Relaxed point defects in Ni4B3 (Pnma)

Each is one defect in a periodic cell, named by the atoms that it adds and removes. Nearby atoms may have rearranged, and its site needn't be the most stable one. Unless it was free, the lattice is the bulk crystal's, which may come from another functional.

One interstitial P atom (B48Ni64P), relaxed in r2SCAN with the lattice free:
113
Lattice="0.0426 -5.9884 -6.5479 11.9114 5.9658 -0.057 -23.7985 -23.9114 0.117" pbc="T T T"
Ni -10.107 -18.774 -6.479
Ni -1.724 -11.268 -6.472
Ni 1.818 -9.809 -6.537
Ni -1.749 -8.252 -6.465
Ni 1.766 -6.674 -6.543
B 6.501 -3.806 -6.469
Ni -13.631 -23.175 -6.42
Ni -13.63 -20.209 -6.432
B -5.434 -15.724 -6.394
B -5.438 -12.764 -6.417
B -17.302 -24.68 -6.344
B -12.169 -21.694 -6.054
B -12.175 -18.719 -6.052
B -0.261 -9.76 -6.097
B -0.287 -6.736 -6.096
Ni -3.52 -12.772 -5.768
Ni -3.506 -9.778 -5.763
Ni -15.399 -24.67 -5.702
Ni -15.429 -21.686 -5.705
Ni 4.573 -3.863 -5.576
Ni -19.241 -24.617 -5.397
Ni -7.397 -15.742 -5.398
Ni -7.382 -12.705 -5.392
B -20.795 -26.161 -5.325
B 2.919 -5.248 -5.338
B -8.975 -17.238 -5.231
B -8.963 -14.22 -5.184
Ni 6.679 -2.285 -5.024
Ni -5.322 -14.246 -4.89
Ni -5.279 -11.285 -4.928
Ni 0.633 -8.25 -4.875
Ni 0.623 -5.218 -4.855
Ni -17.198 -23.175 -4.84
Ni -11.349 -20.207 -4.81
Ni -11.268 -17.243 -4.799
B -3.018 -11.275 -4.481
B -3.009 -8.247 -4.499
B -14.933 -23.176 -4.409
B -14.958 -20.213 -4.397
Ni -1.431 -9.759 -4.357
Ni -1.442 -6.737 -4.355
Ni -13.365 -21.707 -4.298
Ni -13.367 -18.713 -4.299
Ni 2.44 -3.662 -4.072
Ni -9.466 -18.786 -3.957
Ni -9.498 -15.729 -3.969
Ni 2.413 -6.741 -4.036
Ni 4.547 -2.319 -3.799
B 5.776 -0.754 -3.76
B -6.188 -12.746 -3.67
B -6.077 -9.799 -3.724
B -18.125 -21.707 -3.601
Ni -7.632 -11.237 -3.356
B 0.476 -6.758 -3.403
B 0.431 -3.755 -3.392
Ni -19.579 -23.163 -3.255
B -11.454 -18.694 -3.326
B -11.429 -15.707 -3.343
Ni -7.684 -14.226 -3.304
Ni 7.804 -0.767 -3.29
Ni -4.134 -12.761 -3.209
Ni -4.077 -9.767 -3.245
Ni -16.066 -21.705 -3.138
B -12.424 -20.203 -3.064
B -0.456 -8.249 -3.115
B -0.477 -5.258 -3.109
B -12.371 -17.204 -3.047
B -5.567 -11.254 -2.858
B -5.491 -8.256 -2.901
B -17.522 -23.206 -2.778
B -5.609 -14.243 -2.841
B 3.165 -2.049 -2.604
Ni -2.361 -8.244 -2.484
Ni -2.375 -5.247 -2.467
Ni -14.285 -20.218 -2.405
Ni -14.27 -17.22 -2.419
Ni -10.474 -17.141 -2.067
Ni -10.427 -14.221 -2.099
B -8.796 -12.786 -2.066
Ni 1.418 -5.317 -2.144
Ni 1.257 -2.232 -2.107
B -8.787 -15.712 -2.039
P 3.078 -3.86 -1.991
B 2.807 -0.626 -1.86
Ni -6.502 -9.72 -1.656
Ni 5.374 -0.853 -1.725
Ni -18.426 -21.699 -1.553
Ni -12.508 -15.699 -1.564
Ni -6.48 -12.744 -1.626
Ni -0.593 -6.763 -1.619
Ni -0.615 -3.776 -1.602
Ni -12.532 -18.685 -1.542
B -2.858 -9.743 -1.197
B -2.868 -6.76 -1.195
Ni 7.439 0.692 -1.152
B 9.034 2.196 -1.237
B -14.766 -18.704 -1.129
Ni -4.44 -11.236 -1.096
Ni -4.46 -8.259 -1.113
Ni -16.356 -20.214 -1.015
Ni -8.293 -14.218 -0.76
Ni 3.571 0.761 -0.796
Ni -8.31 -11.382 -0.678
Ni 3.545 -2.19 -0.641
B 0.29 -5.275 -0.363
B -11.622 -17.188 -0.311
B -11.613 -14.222 -0.336
B 0.24 -2.257 -0.344
B 5.509 0.674 -0.223
B -18.281 -20.205 -0.076
B -6.363 -11.231 -0.137
B -6.405 -8.253 -0.112
Ni -10.123 -15.677 0.051
